Relaxed structures: Fm-3m NaBr(100) on P63/mmc WS2(0001)

6 cells of NaBr(100) on 12 of WS2(0001), with [01-3] along [11-20]; the film is strained by +3.6% and −3.3% in the plane and +0.2% along its normal. The learned potential PET-MAD placed the film on the substrate, for up to three pairs of terminations. DFT then relaxed up to 6 Å on each side of the interface, with the rest of the substrate held and the rest of the film rigid, and the same atoms of each slab alone.

The interface (42 Br, 42 Na, 96 S and 48 W atoms), relaxed in r2SCAN+rVV10:
228
Lattice="-9.5022 0 0 3.1674 -10.9722 0 0 0 56" pbc="T T F"
S -4.75 -10.059 6.652
S -1.583 -10.059 6.652
S 1.585 -10.059 6.652
S -6.334 -7.316 6.652
S -3.166 -7.316 6.652
S 0.001 -7.316 6.652
S -7.917 -4.573 6.652
S -4.75 -4.573 6.652
S -1.582 -4.573 6.652
S -6.334 -1.83 6.652
S -3.166 -1.83 6.652
S 0.001 -1.83 6.652
W -6.335 -9.145 8.213
W -3.168 -9.145 8.213
W 0 -9.145 8.213
W -4.752 -6.402 8.213
W -1.584 -6.402 8.213
W 1.583 -6.402 8.213
W -6.335 -3.659 8.213
W -3.168 -3.659 8.213
W 0 -3.659 8.213
W -7.919 -0.916 8.213
W -4.752 -0.916 8.213
W -1.584 -0.916 8.213
S -4.751 -10.058 9.776
S -1.584 -10.058 9.776
S 1.584 -10.058 9.776
S -6.335 -7.315 9.776
S -3.167 -7.315 9.776
S 0 -7.315 9.776
S -7.918 -4.572 9.776
S -4.751 -4.572 9.776
S -1.584 -4.572 9.776
S -6.335 -1.829 9.776
S -3.167 -1.829 9.776
S 0 -1.829 9.776
S -6.335 -9.143 12.828
S -3.167 -9.143 12.828
S 0 -9.143 12.828
S -4.751 -6.4 12.828
S -1.584 -6.4 12.828
S 1.584 -6.4 12.828
S -6.335 -3.657 12.828
S -3.167 -3.657 12.828
S 0 -3.657 12.828
S -7.918 -0.914 12.828
S -4.751 -0.914 12.828
S -1.584 -0.914 12.828
W -4.751 -10.058 14.39
W -1.584 -10.058 14.39
W 1.584 -10.058 14.39
W -6.335 -7.315 14.39
W -3.167 -7.315 14.39
W 0 -7.315 14.39
W -7.918 -4.572 14.39
W -4.751 -4.572 14.39
W -1.584 -4.572 14.39
W -6.335 -1.829 14.39
W -3.167 -1.829 14.39
W 0 -1.829 14.39
S -6.335 -9.143 15.952
S -3.167 -9.143 15.952
S 0 -9.143 15.952
S -4.751 -6.4 15.952
S -1.584 -6.4 15.952
S 1.584 -6.4 15.952
S -6.335 -3.657 15.952
S -3.167 -3.657 15.952
S 0 -3.657 15.952
S -7.918 -0.914 15.952
S -4.751 -0.914 15.952
S -1.584 -0.914 15.952
S -4.751 -10.058 19.038
S -1.584 -10.058 19.038
S 1.584 -10.058 19.038
S -6.335 -7.315 19.038
S -3.167 -7.315 19.038
S 0 -7.315 19.038
S -7.918 -4.572 19.038
S -4.751 -4.572 19.038
S -1.584 -4.572 19.038
S -6.335 -1.829 19.038
S -3.167 -1.829 19.038
S 0 -1.829 19.038
W -6.335 -9.143 20.6
W -3.167 -9.143 20.6
W 0 -9.143 20.6
W -4.751 -6.4 20.6
W -1.584 -6.4 20.6
W 1.584 -6.4 20.6
W -6.335 -3.657 20.6
W -3.167 -3.657 20.6
W 0 -3.657 20.6
W -7.918 -0.914 20.6
W -4.751 -0.914 20.6
W -1.584 -0.914 20.6
S -4.751 -10.058 22.162
S -1.584 -10.058 22.162
S 1.584 -10.058 22.162
S -6.335 -7.315 22.162
S -3.167 -7.315 22.162
S 0 -7.315 22.162
S -7.918 -4.572 22.162
S -4.751 -4.572 22.162
S -1.584 -4.572 22.162
S -6.335 -1.829 22.162
S -3.167 -1.829 22.162
S 0 -1.829 22.162
S -6.334 -9.149 25.213
S -3.171 -9.145 25.228
S -0.005 -9.145 25.215
S -4.75 -6.404 25.205
S -1.589 -6.4 25.227
S 1.573 -6.397 25.214
S -6.349 -3.651 25.22
S -3.167 -3.659 25.208
S -0.005 -3.658 25.227
S -7.921 -0.915 25.228
S -4.76 -0.912 25.221
S -1.584 -0.918 25.215
W -4.756 -10.059 26.79
W -1.584 -10.058 26.786
W 1.582 -10.059 26.775
W -6.338 -7.315 26.765
W -3.174 -7.314 26.787
W -0.003 -7.318 26.782
W -7.924 -4.574 26.789
W -4.759 -4.572 26.763
W -1.59 -4.57 26.787
W -6.338 -1.828 26.793
W -3.172 -1.831 26.773
W -0.005 -1.829 26.788
S -6.342 -9.133 28.339
S 0.007 -9.148 28.335
S -4.764 -6.392 28.324
S 1.586 -6.412 28.338
S -6.334 -3.664 28.349
S -3.186 -3.66 28.328
S -4.744 -0.914 28.346
S -1.596 -0.915 28.343
S -3.171 -9.144 28.356
S -1.589 -6.4 28.355
S -0.006 -3.657 28.354
S -7.924 -0.915 28.355
Br 2.883 -10.678 31.644
Na -3.709 -9.766 31.725
Br -0.836 -8.844 31.697
Na 2.091 -7.93 31.738
Br -4.501 -7.032 31.709
Na -1.598 -6.098 31.72
Br 1.309 -5.179 31.67
Na -5.294 -4.279 31.733
Br -2.36 -3.345 31.691
Na 0.516 -2.444 31.728
Br -6.098 -1.543 31.655
Na -3.189 -0.613 31.73
Na 2.885 -10.677 34.606
Br -3.719 -9.771 34.64
Na -0.818 -8.847 34.627
Br 2.091 -7.935 34.64
Na -4.501 -7.023 34.631
Br -1.597 -6.101 34.64
Na 1.304 -5.188 34.615
Br -5.292 -4.276 34.639
Na -2.384 -3.358 34.625
Br 0.516 -2.443 34.641
Na -6.09 -1.537 34.611
Br -3.186 -0.617 34.637
Br 2.887 -10.678 37.581
Na -3.712 -9.763 37.581
Br -0.809 -8.849 37.581
Na 2.095 -7.935 37.581
Br -4.504 -7.02 37.581
Na -1.601 -6.106 37.581
Br 1.303 -5.192 37.581
Na -5.296 -4.277 37.581
Br -2.392 -3.363 37.581
Na 0.511 -2.449 37.581
Br -6.088 -1.534 37.581
Na -3.184 -0.62 37.581
Na 2.887 -10.678 40.533
Br -3.712 -9.763 40.533
Na -0.809 -8.849 40.533
Br 2.095 -7.935 40.533
Na -4.504 -7.02 40.533
Br -1.601 -6.106 40.533
Na 1.303 -5.192 40.533
Br -5.296 -4.277 40.533
Na -2.392 -3.363 40.533
Br 0.511 -2.449 40.533
Na -6.088 -1.534 40.533
Br -3.184 -0.62 40.533
Br 2.887 -10.678 43.485
Na -3.712 -9.763 43.485
Br -0.809 -8.849 43.485
Na 2.095 -7.935 43.485
Br -4.504 -7.02 43.485
Na -1.601 -6.106 43.485
Br 1.303 -5.192 43.485
Na -5.296 -4.277 43.485
Br -2.392 -3.363 43.485
Na 0.511 -2.449 43.485
Br -6.088 -1.534 43.485
Na -3.184 -0.62 43.485
Br -3.715 -9.763 46.421
Br 2.092 -7.934 46.421
Br -1.603 -6.106 46.421
Br -5.298 -4.277 46.421
Br 0.508 -2.448 46.421
Br -3.187 -0.62 46.421
Na 2.899 -10.671 46.458
Na -0.797 -8.842 46.458
Na -4.492 -7.014 46.458
Na 1.315 -5.185 46.458
Na -2.38 -3.356 46.458
Na -6.076 -1.528 46.458
Na -3.71 -9.762 49.32
Na 2.097 -7.933 49.32
Na -1.598 -6.104 49.32
Na -5.293 -4.276 49.32
Na 0.513 -2.447 49.32
Na -3.182 -0.618 49.32
Br 2.887 -10.678 49.453
Br -0.809 -8.849 49.453
Br -4.504 -7.02 49.453
Br 1.303 -5.192 49.453
Br -2.392 -3.363 49.453
Br -6.088 -1.534 49.453

The strained slab of Fm-3m NaBr(100) alone (42 Br and 42 Na atoms), relaxed in r2SCAN+rVV10:
84
Lattice="-9.5022 0 0 3.1674 -10.9722 0 0 0 32" pbc="T T F"
Br 2.885 -10.676 7.081
Br -0.808 -8.848 7.085
Br -4.499 -7.021 7.093
Br 1.305 -5.19 7.083
Br -2.388 -3.363 7.081
Br -6.081 -1.53 7.083
Na -3.702 -9.761 7.22
Na 2.093 -7.933 7.219
Na -1.592 -6.1 7.22
Na -5.29 -4.277 7.21
Na 0.53 -2.437 7.224
Na -3.169 -0.615 7.208
Na 2.879 -10.675 10.068
Br -3.719 -9.766 10.113
Na -0.815 -8.849 10.069
Br 2.092 -7.934 10.109
Na -4.498 -7.019 10.066
Br -1.603 -6.106 10.111
Na 1.302 -5.188 10.071
Br -5.306 -4.278 10.108
Na -2.399 -3.361 10.071
Br 0.502 -2.445 10.11
Na -6.088 -1.536 10.065
Br -3.195 -0.621 10.113
Br 2.881 -10.679 13.047
Na -3.717 -9.764 13.047
Br -0.814 -8.85 13.047
Na 2.09 -7.936 13.047
Br -4.509 -7.021 13.047
Na -1.606 -6.107 13.047
Br 1.298 -5.193 13.047
Na -5.301 -4.278 13.047
Br -2.398 -3.364 13.047
Na 0.506 -2.45 13.047
Br -6.093 -1.535 13.047
Na -3.189 -0.621 13.047
Na 2.881 -10.679 15.999
Br -3.717 -9.764 15.999
Na -0.814 -8.85 15.999
Br 2.09 -7.936 15.999
Na -4.509 -7.021 15.999
Br -1.606 -6.107 15.999
Na 1.298 -5.193 15.999
Br -5.301 -4.278 15.999
Na -2.398 -3.364 15.999
Br 0.506 -2.45 15.999
Na -6.093 -1.535 15.999
Br -3.189 -0.621 15.999
Br 2.881 -10.679 18.952
Na -3.717 -9.764 18.952
Br -0.814 -8.85 18.952
Na 2.09 -7.936 18.952
Br -4.509 -7.021 18.952
Na -1.606 -6.107 18.952
Br 1.298 -5.193 18.952
Na -5.301 -4.278 18.952
Br -2.398 -3.364 18.952
Na 0.506 -2.45 18.952
Br -6.093 -1.535 18.952
Na -3.189 -0.621 18.952
Na 2.893 -10.672 21.924
Br -3.72 -9.764 21.887
Na -0.802 -8.844 21.924
Br 2.087 -7.936 21.887
Na -4.497 -7.015 21.924
Br -1.608 -6.107 21.887
Na 1.31 -5.186 21.924
Br -5.304 -4.278 21.887
Na -2.385 -3.357 21.924
Br 0.503 -2.45 21.887
Na -6.081 -1.529 21.924
Br -3.192 -0.621 21.887
Na -3.715 -9.763 24.787
Na 2.092 -7.934 24.787
Na -1.603 -6.106 24.787
Na -5.298 -4.277 24.787
Na 0.508 -2.448 24.787
Na -3.187 -0.62 24.787
Br 2.881 -10.679 24.919
Br -0.814 -8.85 24.919
Br -4.509 -7.022 24.919
Br 1.298 -5.193 24.919
Br -2.398 -3.364 24.919
Br -6.093 -1.535 24.919
